Relaxed surfaces of CdB2O4 (P63)

Miller indices refer to the conventional cell with roughly a = 8.9 Å, c = 7.2 Å. A slab's termination, or an adsorbate's site, needn't be the most stable one. Unless it was free, the lattice is the bulk crystal's, which may come from another functional.

A (10-10) slab (32 B, 16 Cd and 64 O atoms), relaxed in r2SCAN:
112
Lattice="7.1825 0 0 0 8.8696 0 0 0 29.8568" pbc="T T F"
O 2.7 5.124 7.34
Cd 1.365 2.154 7.423
O 0.151 3.893 7.354
O 0.716 8.798 7.389
Cd 1.59 6.881 7.488
O 5.559 0.009 8.208
B 3.186 4.539 8.416
B 6.983 0.085 8.511
B 7.176 4.423 8.543
O 3.113 3.133 8.605
O 6.97 5.798 8.729
B 4.345 8.767 8.744
O 3.633 7.559 8.756
O 0.203 1.372 9.126
O 5.322 2.67 9.303
O 3.646 0.918 9.417
B 3.978 2.371 9.576
O 3.656 5.228 9.563
O 0.117 7.963 9.617
B 6.606 2.336 9.844
O 0.137 3.686 9.779
B 3.936 6.647 9.857
B 6.761 6.644 9.902
O 5.324 6.792 10.341
Cd 1.823 0.018 10.614
O 3.653 2.821 10.99
O 3.061 7.047 11.011
Cd 1.893 4.418 11.105
Cd 5.459 4.392 11.127
O 0.263 6.078 11.085
O 6.489 1.902 11.264
Cd 5.428 8.779 11.507
O 1.658 1.858 11.786
B 3.071 2.185 12.178
B 0.315 2.185 12.303
B 3.142 6.562 12.398
O 3.777 0.944 12.548
O 3.84 5.266 12.454
B 0.384 6.559 12.464
O 0.302 3.631 12.597
O 7.17 7.975 12.608
O 1.77 6.304 12.914
O 3.868 7.54 13.24
O 3.062 3.136 13.314
O 6.689 5.768 13.383
O 7.174 1.377 13.504
B 3.28 0.002 13.597
O 5.345 3.775 13.594
B 3.952 4.306 13.578
B 6.75 4.326 13.639
O 1.901 8.83 13.694
B 0.506 8.86 13.691
Cd 5.351 6.925 14.749
Cd 5.37 1.946 14.831
O 3.845 0.386 14.919
O 0.254 4.049 14.938
O 3.579 4.943 14.851
Cd 1.779 2.489 15.026
O 7.17 8.361 15.005
Cd 1.76 6.38 15.107
B 3.159 0.109 16.217
B 4.097 4.445 16.165
O 5.493 4.474 16.163
B 0.36 0.128 16.279
O 1.753 0.659 16.262
B 6.871 4.432 16.26
O 3.583 3.058 16.353
O 6.653 1.299 16.543
O 3.098 7.536 16.474
O 0.277 5.764 16.617
O 5.362 7 16.943
O 3.579 5.329 17.249
O 3.893 0.804 17.259
O 0.185 3.491 17.309
B 3.975 6.745 17.393
O 0.249 8.039 17.403
B 6.734 6.742 17.459
B 3.906 2.25 17.554
B 6.663 2.25 17.679
O 5.25 2.576 18.071
Cd 1.837 4.526 18.35
O 2.898 2.532 18.593
Cd 1.868 0.043 18.73
Cd 5.484 0.017 18.752
O 6.652 6.257 18.846
O 3.854 7.226 18.772
O 0.061 1.614 18.867
Cd 5.414 4.417 19.243
O 1.732 6.513 19.516
B 3.014 2.099 20.013
B 0.344 6.657 20
B 3.17 6.661 19.955
O 3.728 0.749 20.078
O 3.708 5.341 20.24
B 0.387 2.063 20.281
O 0.065 8.076 20.294
O 0.055 3.517 20.44
O 1.73 1.765 20.553
O 3.794 3.063 20.731
B 0.753 4.538 21.113
O 0.042 5.746 21.101
O 3.378 7.507 21.128
B 3.585 0.012 21.313
O 6.704 1.302 21.252
B 3.391 4.35 21.345
B 6.778 8.765 21.441
O 1.968 4.426 21.649
Cd 4.956 2.281 22.434
Cd 5.181 6.423 22.368
O 3.742 0.542 22.503
O 4.307 4.506 22.467
O 6.291 8.18 22.517

A (10-11) slab (32 B, 16 Cd and 64 O atoms), relaxed in r2SCAN with the first 43 atoms held:
112
Lattice="8.8696 0 0 4.4348 10.5162 0 0 0 24.6942" pbc="T T F"
O 7.599 6.221 10.324
O 6.355 4.166 10.449
O 1.27 0.422 10.829
O 8.03 1.604 10.787
B 8.762 7.004 10.819
O 3.452 1.473 10.924
B 10.998 5.579 11.031
O 3.101 6.689 10.963
Cd 6.358 8.811 11.049
Cd 8.87 3.781 11.068
B 6.646 5.459 11.143
Cd 11.367 8.793 11.066
B 4.435 0.384 11.183
Cd 4.42 3.423 11.171
O 5.769 1.028 11.339
O 5.417 6.245 11.378
O 9.709 6.1 11.5
B 8.977 0.864 11.644
O 8.222 7.952 11.825
O 2.619 4.515 11.919
O 12.786 10.189 12.258
O 7.238 5.099 12.436
O 8.518 10.302 12.502
O 9.517 1.804 12.657
B 8.775 8.889 12.852
O 10.218 8.641 12.977
O 5.307 3.846 13.272
B 2.24 4.306 13.342
Cd 4.449 6.361 13.341
O 5.826 9.085 13.29
Cd 6.372 0.99 13.446
O 7.521 2.908 13.422
O 9.661 4.036 13.43
Cd 2.512 0.972 13.463
B 6.737 4.171 13.469
B 4.435 9.583 13.524
B 8.964 2.766 13.661
Cd 8.87 6.234 13.691
O 3.043 3.19 13.886
O 3.562 8.428 13.904
O 2.514 5.59 14.034
O 8.078 8.573 14.104
B 11.002 8.603 14.241
O 6.93 0.388 7.271
O 5.069 7.445 7.379
O 8.744 5.657 7.549
O 10.177 3.765 7.759
Cd 4.79 1.153 7.98
B 8.956 4.394 7.957
Cd 6.831 6.571 8.007
O 9.69 9.409 8.032
O 5.775 4.167 8.087
Cd 10.678 6.764 8.133
O 11.937 8.57 8.064
B 4.537 8.356 8.242
O 5.25 9.741 8.201
B 11.132 9.825 8.16
Cd 8.656 1.292 8.277
B 6.571 9.903 8.486
O 3.556 3.502 8.601
B 4.531 4.485 8.609
O 2.572 0.696 8.733
O 8.04 3.596 8.689
O 7.433 8.837 8.653
B 2.12 3.705 8.974
B 6.614 3.554 9.104
O 4.352 5.652 9.238
B 8.873 9.006 9.156
O 6.239 2.148 9.284
O 11.404 10.363 9.596
O 10.742 4.996 9.674
O 9.38 7.722 9.704
O 4.743 7.957 9.793
O 1.636 2.615 9.851
B 2.224 1.331 10.129
O 8.83 9.969 10.172
B 6.748 1.148 10.259
B 4.423 6.629 10.292
B 6.642 8.422 14.35
B 4.41 3.356 14.412
O 6.313 7.013 14.485
O 4.439 10.506 14.581
O 7.005 4.759 14.794
O 4.916 2.09 14.947
O 10.715 9.891 14.881
O 9.237 2.293 15.036
O 10.51 7.491 15.091
B 11.14 6.206 15.367
O 3.143 0.459 15.521
O 4.456 4.325 15.499
B 6.786 6.037 15.505
B 8.805 0.996 15.572
O 6.32 9.031 15.767
B 6.439 10.419 16.018
B 4.593 5.517 16.079
O 3.563 6.436 16.074
O 8.138 6.381 16.064
O 7.477 1.097 16.186
B 4.245 1.424 16.187
O 10.309 5.371 16.211
Cd 6.764 3.149 16.348
Cd 9.048 8.794 16.252
B 10.953 10.486 16.344
Cd 4.21 8.591 16.419
B 8.95 5.303 16.523
O 0.986 0.587 16.627
Cd 1.782 3.062 16.648
O 5.809 5.926 16.573
O 5.195 0.459 16.75
O 3.666 2.288 17.08
O 8.556 4.193 17.153
O 11.311 9.395 17.161

A (0001) slab (32 B, 16 Cd and 64 O atoms), relaxed in r2SCAN with the first 41 atoms held:
112
Lattice="8.8696 0 0 -4.4348 7.6813 0 0 0 27.622" pbc="T T F"
O 0.519 3.814 11.313
O -1.391 5.325 11.313
O 0.873 6.224 11.313
O 7.238 0.028 11.558
O 0.84 1.399 11.558
O 5.417 1.588 11.568
O 3.101 2.196 11.568
O 4.786 3.898 11.568
O 5.226 6.255 11.558
B -0.107 2.524 11.678
B 2.302 6.326 11.678
B -2.195 6.512 11.678
B 0 5.121 11.824
Cd 4.449 0.332 13.08
O -0.647 2.529 13.06
Cd 2.497 3.662 13.08
Cd 6.358 3.687 13.08
O 2.568 5.856 13.06
O -1.921 6.977 13.06
Cd 0 0 13.25
O 0 5.121 13.222
O 6.251 0.045 14.372
O 1.349 2.245 14.372
O 5.705 5.391 14.372
B -0.095 2.513 14.451
B 2.306 6.343 14.451
B -2.211 6.507 14.451
B 0 5.121 14.605
O 3.562 1.458 14.904
O 5.826 2.356 14.904
O 3.916 3.868 14.904
O -0.791 1.427 15.149
O 3.595 6.283 15.149
O -2.804 7.653 15.149
O -0.351 3.784 15.159
O 1.334 5.485 15.159
O -0.983 6.094 15.159
B 6.63 1.169 15.269
B 2.133 1.355 15.269
B 4.542 5.157 15.269
B 4.435 2.56 15.415
O 1.334 2.312 7.302
O -3.099 5.37 7.302
O 1.766 7.68 7.302
B 0.033 2.494 7.583
B 0 5.121 7.601
B -2.292 6.406 7.583
B 2.259 6.463 7.583
O -0.486 3.835 7.688
O 1.356 5.343 7.688
O -0.87 6.184 7.688
O 3.572 1.445 7.763
O 5.833 2.371 7.763
O 3.9 3.866 7.763
O -0.814 1.488 7.92
O 3.553 6.232 7.92
O -2.739 7.642 7.92
B 6.593 1.209 8.053
B 2.185 1.367 8.053
B 4.526 5.106 8.053
B 4.435 2.56 8.152
Cd -2.12 3.81 9.423
Cd 2.195 3.94 9.423
Cd -0.075 7.612 9.423
O 6.407 0.698 9.486
O 1.836 1.784 9.486
O 5.061 5.2 9.486
Cd 0 0 9.594
O 4.435 2.56 9.641
O -1.266 2.291 10.779
O 3.083 5.439 10.779
O -1.817 7.632 10.779
B 6.655 1.164 10.867
B 2.115 1.336 10.867
B 4.534 5.181 10.867
B 4.435 2.56 11.021
O 6.311 0.722 16.634
O 1.905 1.855 16.634
Cd -1.926 3.974 16.642
Cd 1.956 4.026 16.642
O 5.089 5.104 16.634
Cd -0.03 7.362 16.642
Cd 0 0 16.813
O 4.435 2.56 16.854
O 2.69 0.042 18.009
B 6.584 1.154 18.032
B 2.142 1.403 18.032
O 7.488 2.308 18.009
B 4.579 5.125 18.032
O 3.127 5.331 18.009
B 4.435 2.56 18.266
O 0.439 3.782 18.457
O -1.379 5.41 18.457
O 0.94 6.17 18.457
O 7.267 0.019 18.62
O 0.818 1.378 18.62
O 5.219 6.284 18.62
O 5.325 1.462 18.799
O 3.038 2.338 18.799
O 4.941 3.881 18.799
B -0.154 2.44 18.877
B 2.399 6.328 18.877
B -2.245 6.594 18.877
B 0 5.121 18.991
Cd -2.042 3.873 20.084
Cd 2.102 3.976 20.084
Cd -0.06 7.513 20.084
Cd 0 0 20.304
O -0.517 2.321 20.273
O 2.684 6.073 20.273
O -2.166 6.969 20.273
O 0 5.121 20.414

A (11-20) slab (48 B, 24 Cd and 96 O atoms), relaxed in r2SCAN with the first 60 atoms held:
168
Lattice="7.1825 0 0 0 15.3625 0 0 0 27.3965" pbc="T T F"
O 0.263 6.094 11.337
O 3.068 2.291 11.625
O 3.599 5.325 11.746
O 3.854 9.877 11.688
O 3.068 13.117 11.703
O 3.844 0.028 11.986
O 3.068 7.636 12.17
O 5.347 13.537 12.221
Cd 1.775 3.994 12.277
O 5.347 6.977 12.275
Cd 5.367 11.344 12.292
B 3.964 6.512 12.549
B 3.964 14.007 12.487
B 6.737 14.024 12.483
B 0.373 1.169 12.594
B 3.146 1.174 12.578
B 6.737 6.507 12.566
B 0.373 9.036 12.657
B 3.146 9.02 12.661
O 1.755 0.704 12.869
Cd 5.367 3.687 12.866
O 1.755 9.507 12.922
Cd 1.775 11.7 12.852
O 6.659 0.045 12.973
O 0.253 7.653 13.158
O 0.008 2.356 13.398
O 6.659 9.927 13.441
O 6.659 5.391 13.519
O 0.263 13.167 13.455
O 3.854 1.588 13.807
O 3.844 9.08 13.949
O 3.599 13.905 13.917
O 3.844 6.255 13.998
O 1.755 5.152 14.142
O 3.599 11.495 14.27
O 3.854 3.898 14.438
B 0.373 5.157 14.682
B 3.146 5.169 14.694
Cd 5.367 0.332 14.775
B 0.519 2.56 14.789
O 1.917 2.56 14.789
B 3.3 2.56 14.789
Cd 1.945 7.681 14.789
Cd 5.536 7.681 14.789
B 4.11 12.802 14.789
O 5.508 12.802 14.789
B 6.891 12.802 14.789
Cd 1.775 15.031 14.804
B 3.964 10.206 14.897
B 6.737 10.194 14.884
O 0.263 11.465 15.14
O 0.008 3.868 15.308
O 5.347 10.211 15.436
O 0.253 6.283 15.629
O 0.253 9.108 15.581
O 0.008 1.458 15.662
O 0.263 13.775 15.772
O 3.854 2.196 16.123
O 3.068 5.436 16.138
O 3.068 9.972 16.06
O 6.456 5.591 7.079
O 3.953 2.294 7.262
O 3.467 5.337 7.289
O 3.37 10.07 7.3
O 3.977 13.002 7.373
O 1.09 2.075 7.478
Cd 5.29 3.89 7.482
O 3.821 7.692 7.576
O 3.278 15.346 7.73
Cd 2.235 11.78 7.803
Cd 2.078 3.862 7.902
B 3.612 6.437 8.043
O 5.499 14.806 7.982
B 3.665 1.265 8.062
B 6.972 6.213 8.104
B 3.244 8.905 8.084
B 4.12 14.215 8.078
Cd 5.203 11.316 8.182
B 0.295 1.452 8.303
O 1.737 8.443 8.336
O 6.728 7.627 8.382
B 6.681 14.385 8.428
B 0.427 8.707 8.457
O 0.465 0.027 8.562
O 7.104 9.942 8.907
O 6.854 13.092 8.903
O 6.517 2.121 9.064
O 0.543 5.539 9.089
O 3.677 1.454 9.51
O 3.544 6.281 9.494
O 3.829 9.184 9.45
O 3.941 13.955 9.634
O 1.835 12.849 9.693
O 3.563 3.855 9.852
O 3.902 11.558 10.02
O 5.534 5.268 10.077
B 0.445 12.84 10.185
B 4.094 5.136 10.296
B 6.939 5.124 10.32
Cd 5.352 7.913 10.273
B 0.516 10.266 10.344
O 1.906 10.253 10.308
B 3.235 12.855 10.271
Cd 2.045 15.326 10.252
B 3.912 2.581 10.445
Cd 1.806 7.347 10.39
B 3.313 10.221 10.356
Cd 5.476 0.093 10.473
B 6.671 2.516 10.465
O 0.178 3.78 10.722
O 0 11.567 10.78
O 5.295 2.548 11.012
O 0.23 1.425 11.146
O 0.235 13.966 11.139
O 0.002 9.152 11.212
O 3.604 12.998 16.2
O 3.773 7.69 16.447
Cd 5.457 3.632 16.635
O 5.326 5.871 16.634
O 3.038 15.303 16.623
Cd 1.712 11.635 16.678
O 5.318 14.672 16.715
B 3.95 6.315 16.917
B 6.74 6.35 16.918
B 3.969 14.221 16.995
B 6.705 14.237 17.023
B 3.119 1.343 17.079
B 0.395 1.382 17.092
B 0.388 8.857 17.067
B 3.139 8.856 17.056
O 1.774 1.875 17.277
Cd 5.35 11.424 17.254
Cd 1.822 4.102 17.385
O 6.67 7.739 17.391
O 1.766 8.512 17.459
O 0.247 0.015 17.574
O 0.138 5.404 17.844
O 0.031 10.134 17.816
O 6.648 13.092 17.916
O 6.808 2.371 17.952
O 3.988 9.29 18.217
O 3.761 1.336 18.392
O 3.636 6.052 18.367
O 3.75 13.846 18.475
O 3.907 3.696 18.728
O 1.754 12.582 18.664
B 3.097 12.656 18.783
B 4.379 5.005 18.941
O 3.849 11.506 18.989
B 4.252 2.352 19.198
B 3.451 10.128 19.211
B 0.179 12.858 19.181
Cd 1.915 15.286 19.182
B 0.242 2.642 19.259
B 7.106 5.254 19.326
B 7.028 10.321 19.25
Cd 5.617 7.613 19.404
O 0.449 3.937 19.64
O 5.524 5.311 19.557
O 6.959 11.598 19.712
Cd 1.604 7.959 19.811
Cd 6.086 0.254 19.984
O 0.721 1.603 19.966
O 6.827 9.251 20.03
O 0.264 13.976 20.033
O 0.365 6.341 20.08
O 4.983 2.063 20.249
O 2.723 9.71 20.207
